Relaxed crystal structures

Sc3In2N5 (R-3m), relaxed in r2SCAN:
{"group": "R-3m", "cell": {"a": 3.208, "c": 40.29}, "sites": [["Sc", "3a", 0, 0, 0], ["Sc", "6c", 0, 0, 0.2691], ["In", "6c", 0, 0, 0.2005], ["N", "3b", 0, 0, 0.5], ["N", "6c", 0, 0, 0.0971], ["N", "6c", 0, 0, 0.3655]]}

Sc3In2N5 (R-3m), relaxed in r2SCAN:
{"group": "R-3m", "cell": {"a": 3.243, "c": 39.121}, "sites": [["Sc", "3a", 0, 0, 0], ["Sc", "6c", 0, 0, 0.1997], ["In", "6c", 0, 0, 0.4002], ["N", "3b", 0, 0, 0.5], ["N", "6c", 0, 0, 0.1018], ["N", "6c", 0, 0, 0.3014]]}

Sc3In2N5 (I4/mmm), relaxed in r2SCAN:
{"group": "I4/mmm", "cell": {"a": 3.225, "c": 22.863}, "sites": [["Sc", "2a", 0, 0, 0], ["Sc", "4e", 0, 0, 0.4022], ["In", "4e", 0, 0, 0.1986], ["N", "2b", 0, 0, 0.5], ["N", "4e", 0, 0, 0.0962], ["N", "4e", 0, 0, 0.3016]]}

Sc3In2N5 (Pnma), relaxed in r2SCAN:
{"group": "Pnma", "cell": {"a": 27.413, "b": 3.279, "c": 5.677}, "sites": [["Sc", "4c", 0.0008, 0.25, 0.7513], ["Sc", "4c", 0.0929, 0.25, 0.0881], ["Sc", "4c", 0.0948, 0.75, 0.573], ["In", "4c", 0.1771, 0.75, 0.9034], ["In", "4c", 0.2143, 0.75, 0.3907], ["N", "4c", 0.0467, 0.25, 0.4138], ["N", "4c", 0.0468, 0.75, 0.92], ["N", "4c", 0.1351, 0.25, 0.7507], ["N", "4c", 0.1407, 0.75, 0.2439], ["N", "4c", 0.2456, 0.75, 0.7382]]}

Sc3In2N5 (Pm), relaxed in r2SCAN:
{"group": "Pm", "cell": {"a": 5.605, "b": 3.285, "c": 56.32, "beta": 88.65}, "sites": [["N", "1a", 0, 0, 0], ["N", "1b", 0.4973, 0.5, 0.006], ["In", "1b", 0.1391, 0.5, 0.0205], ["In", "1b", 0.6064, 0.5, 0.0446], ["N", "1b", 0.9716, 0.5, 0.0533], ["N", "1a", 0.4811, 0, 0.067], ["In", "1a", 0.1022, 0, 0.0724], ["In", "1a", 0.5887, 0, 0.1041], ["N", "1a", 0.9661, 0, 0.1075], ["N", "1b", 0.4657, 0.5, 0.1255], ["In", "1b", 0.0844, 0.5, 0.1277], ["In", "1b", 0.5744, 0.5, 0.162], ["N", "1b", 0.9544, 0.5, 0.1634], ["N", "1a", 0.4509, 0, 0.1831], ["In", "1a", 0.0696, 0, 0.184], ["In", "1a", 0.5609, 0, 0.2192], ["N", "1a", 0.9417, 0, 0.22], ["N", "1b", 0.4368, 0.5, 0.2401], ["In", "1b", 0.0558, 0.5, 0.2409], ["In", "1b", 0.548, 0.5, 0.276], ["N", "1b", 0.9288, 0.5, 0.2771], ["N", "1a", 0.4227, 0, 0.2966], ["In", "1a", 0.0423, 0, 0.2982], ["In", "1a", 0.5362, 0, 0.3322], ["N", "1a", 0.9162, 0, 0.3348], ["N", "1b", 0.4074, 0.5, 0.3522], ["In", "1b", 0.0298, 0.5, 0.3563], ["In", "1b", 0.5275, 0.5, 0.3872], ["N", "1b", 0.8998, 0.5, 0.3936], ["N", "1a", 0.3785, 0, 0.4049], ["In", "1a", 0.0095, 0, 0.4159], ["In", "1a", 0.4803, 0, 0.4395], ["N", "1a", 0.1157, 0, 0.4554], ["N", "1b", 0.6172, 0.5, 0.459], ["Sc", "1b", 0.2667, 0.5, 0.4789], ["Sc", "1a", 0.7914, 0, 0.4784], ["N", "1b", 0.9408, 0.5, 0.5018], ["N", "1a", 0.4335, 0, 0.5017], ["Sc", "1b", 0.5982, 0.5, 0.5242], ["Sc", "1a", 0.1009, 0, 0.5247], ["N", "1b", 0.2616, 0.5, 0.5475], ["N", "1a", 0.7606, 0, 0.5472], ["Sc", "1b", 0.9227, 0.5, 0.5701], ["Sc", "1a", 0.4236, 0, 0.5701], ["N", "1b", 0.5854, 0.5, 0.593], ["N", "1a", 0.0848, 0, 0.593], ["Sc", "1b", 0.2469, 0.5, 0.6158], ["Sc", "1a", 0.747, 0, 0.6158], ["N", "1b", 0.909, 0.5, 0.6387], ["N", "1a", 0.4089, 0, 0.6387], ["Sc", "1b", 0.5709, 0.5, 0.6615], ["Sc", "1a", 0.0709, 0, 0.6615], ["N", "1b", 0.233, 0.5, 0.6843], ["N", "1a", 0.7329, 0, 0.6843], ["Sc", "1b", 0.8949, 0.5, 0.7071], ["Sc", "1a", 0.3949, 0, 0.7071], ["N", "1b", 0.557, 0.5, 0.73], ["N", "1a", 0.0569, 0, 0.73], ["Sc", "1b", 0.219, 0.5, 0.7528], ["Sc", "1a", 0.7189, 0, 0.7528], ["N", "1b", 0.8811, 0.5, 0.7756], ["N", "1a", 0.3809, 0, 0.7756], ["Sc", "1b", 0.543, 0.5, 0.7985], ["Sc", "1a", 0.0429, 0, 0.7985], ["N", "1b", 0.2052, 0.5, 0.8213], ["N", "1a", 0.7048, 0, 0.8212], ["Sc", "1b", 0.867, 0.5, 0.8442], ["Sc", "1a", 0.3669, 0, 0.8441], ["N", "1b", 0.5295, 0.5, 0.867], ["N", "1a", 0.0284, 0, 0.8669], ["Sc", "1b", 0.1908, 0.5, 0.8898], ["Sc", "1a", 0.6909, 0, 0.8898], ["N", "1b", 0.854, 0.5, 0.9128], ["N", "1a", 0.352, 0, 0.9124], ["Sc", "1b", 0.5134, 0.5, 0.9353], ["Sc", "1a", 0.0155, 0, 0.9356], ["N", "1b", 0.182, 0.5, 0.9582], ["N", "1a", 0.6718, 0, 0.9581], ["Sc", "1b", 0.8265, 0.5, 0.9815], ["Sc", "1a", 0.3433, 0, 0.981]]}

Sc3In2N5 (C2/m), relaxed in r2SCAN:
{"group": "C2/m", "cell": {"a": 10.207, "b": 4.564, "c": 7.2, "beta": 134.83}, "sites": [["Sc", "2a", 0, 0, 0], ["In", "4i", 0.1995, 0, 0.7985], ["Sc", "4i", 0.4002, 0, 0.6013], ["N", "2b", 0, 0.5, 0], ["N", "4i", 0.1958, 0.5, 0.7907], ["N", "4i", 0.3961, 0.5, 0.6079]]}

Sc3In2N5 (P4/nmm), relaxed in r2SCAN:
{"group": "P4/nmm", "origin": 2, "cell": {"a": 3.221, "c": 91.621}, "sites": [["Sc", "2c", 0.25, 0.25, 0.0122], ["Sc", "2c", 0.75, 0.75, 0.0366], ["Sc", "2c", 0.25, 0.25, 0.061], ["Sc", "2c", 0.75, 0.75, 0.0853], ["Sc", "2c", 0.25, 0.25, 0.1097], ["Sc", "2c", 0.75, 0.75, 0.1341], ["Sc", "2c", 0.25, 0.25, 0.1585], ["Sc", "2c", 0.75, 0.75, 0.1829], ["Sc", "2c", 0.25, 0.25, 0.2073], ["Sc", "2c", 0.75, 0.75, 0.2317], ["Sc", "2c", 0.25, 0.25, 0.256], ["Sc", "2c", 0.75, 0.75, 0.2805], ["In", "2c", 0.25, 0.25, 0.3056], ["In", "2c", 0.75, 0.75, 0.3314], ["In", "2c", 0.25, 0.25, 0.3574], ["In", "2c", 0.75, 0.75, 0.3833], ["In", "2c", 0.25, 0.25, 0.4093], ["In", "2c", 0.75, 0.75, 0.4352], ["In", "2c", 0.25, 0.25, 0.4611], ["In", "2c", 0.75, 0.75, 0.487], ["N", "2c", 0.75, 0.75, 0.0122], ["N", "2c", 0.25, 0.25, 0.0366], ["N", "2c", 0.75, 0.75, 0.061], ["N", "2c", 0.25, 0.25, 0.0853], ["N", "2c", 0.75, 0.75, 0.1097], ["N", "2c", 0.25, 0.25, 0.1341], ["N", "2c", 0.75, 0.75, 0.1585], ["N", "2c", 0.25, 0.25, 0.1829], ["N", "2c", 0.75, 0.75, 0.2073], ["N", "2c", 0.25, 0.25, 0.2316], ["N", "2c", 0.75, 0.75, 0.2561], ["N", "2c", 0.25, 0.25, 0.2801], ["N", "2c", 0.75, 0.75, 0.3056], ["N", "2c", 0.25, 0.25, 0.3314], ["N", "2c", 0.75, 0.75, 0.3574], ["N", "2c", 0.25, 0.25, 0.3833], ["N", "2c", 0.75, 0.75, 0.4092], ["N", "2c", 0.25, 0.25, 0.4352], ["N", "2c", 0.75, 0.75, 0.4611], ["N", "2c", 0.25, 0.25, 0.487]]}

Sc3In2N5 (R3m), relaxed in r2SCAN:
{"group": "R3m", "cell": {"a": 3.311, "c": 41.312}, "sites": [["Sc", "3a", 0, 0, 0.3603], ["Sc", "3a", 0, 0, 0.0898], ["Sc", "3a", 0, 0, 0.2249], ["In", "3a", 0, 0, 0.8197], ["In", "3a", 0, 0, 0.9553], ["N", "3a", 0, 0, 0.0051], ["N", "3a", 0, 0, 0.7316], ["N", "3a", 0, 0, 0.4594], ["N", "3a", 0, 0, 0.8695], ["N", "3a", 0, 0, 0.595]]}

InN (P63/mmc), relaxed in r2SCAN:
{"group": "P6_3/mmc", "cell": {"a": 3.753, "c": 4.853}, "sites": [["In", "2c", "1/3", "2/3", 0.25], ["N", "2d", "1/3", "2/3", 0.75]]}

Sc3In2N5 (Cmmm), relaxed in r2SCAN:
{"group": "Cmmm", "cell": {"a": 4.568, "b": 16.591, "c": 3.302}, "sites": [["Sc", "2a", 0, 0, 0], ["Sc", "4j", 0, 0.4024, 0.5], ["In", "4i", 0, 0.186, 0], ["N", "2b", 0.5, 0, 0], ["N", "4j", 0, 0.0924, 0.5], ["N", "4i", 0, 0.3152, 0]]}

Sc3In2N5 (P-3m1), relaxed in r2SCAN:
{"group": "P-3m1", "cell": {"a": 3.225, "c": 79.028}, "sites": [["Sc", "2d", "1/3", "2/3", 0.0163], ["Sc", "2c", 0, 0, 0.049], ["Sc", "2d", "2/3", "1/3", 0.0817], ["Sc", "2d", "1/3", "2/3", 0.1144], ["Sc", "2c", 0, 0, 0.1471], ["Sc", "2d", "2/3", "1/3", 0.1797], ["Sc", "2d", "1/3", "2/3", 0.2124], ["Sc", "2c", 0, 0, 0.2451], ["Sc", "2d", "2/3", "1/3", 0.2778], ["In", "2d", "1/3", "2/3", 0.3109], ["In", "2c", 0, 0, 0.3454], ["In", "2d", "2/3", "1/3", 0.3797], ["In", "2d", "1/3", "2/3", 0.4141], ["In", "2c", 0, 0, 0.4485], ["In", "2d", "2/3", "1/3", 0.4828], ["N", "1a", 0, 0, 0], ["N", "2d", "2/3", "1/3", 0.0327], ["N", "2d", "1/3", "2/3", 0.0654], ["N", "2c", 0, 0, 0.098], ["N", "2d", "2/3", "1/3", 0.1307], ["N", "2d", "1/3", "2/3", 0.1634], ["N", "2c", 0, 0, 0.1961], ["N", "2d", "2/3", "1/3", 0.2288], ["N", "2d", "1/3", "2/3", 0.2614], ["N", "2c", 0, 0, 0.2936], ["N", "2d", "2/3", "1/3", 0.3281], ["N", "2d", "1/3", "2/3", 0.3625], ["N", "2c", 0, 0, 0.3969], ["N", "2d", "2/3", "1/3", 0.4313], ["N", "2d", "1/3", "2/3", 0.4656], ["N", "1b", 0, 0, 0.5]]}

Sc3In2N5 (P-3m1), relaxed in r2SCAN:
{"group": "P-3m1", "cell": {"a": 3.227, "c": 39.481}, "sites": [["Sc", "1a", 0, 0, 0], ["Sc", "2c", 0, 0, 0.1962], ["Sc", "2d", "1/3", "2/3", 0.0654], ["Sc", "2d", "1/3", "2/3", 0.2617], ["Sc", "2d", "1/3", "2/3", 0.8692], ["In", "2c", 0, 0, 0.3968], ["In", "2d", "1/3", "2/3", 0.4656], ["In", "2d", "1/3", "2/3", 0.6721], ["N", "1b", 0, 0, 0.5], ["N", "2c", 0, 0, 0.0981], ["N", "2c", 0, 0, 0.2933], ["N", "2d", "1/3", "2/3", 0.1635], ["N", "2d", "1/3", "2/3", 0.3623], ["N", "2d", "1/3", "2/3", 0.5688], ["N", "2d", "1/3", "2/3", 0.7711], ["N", "2d", "1/3", "2/3", 0.9673]]}
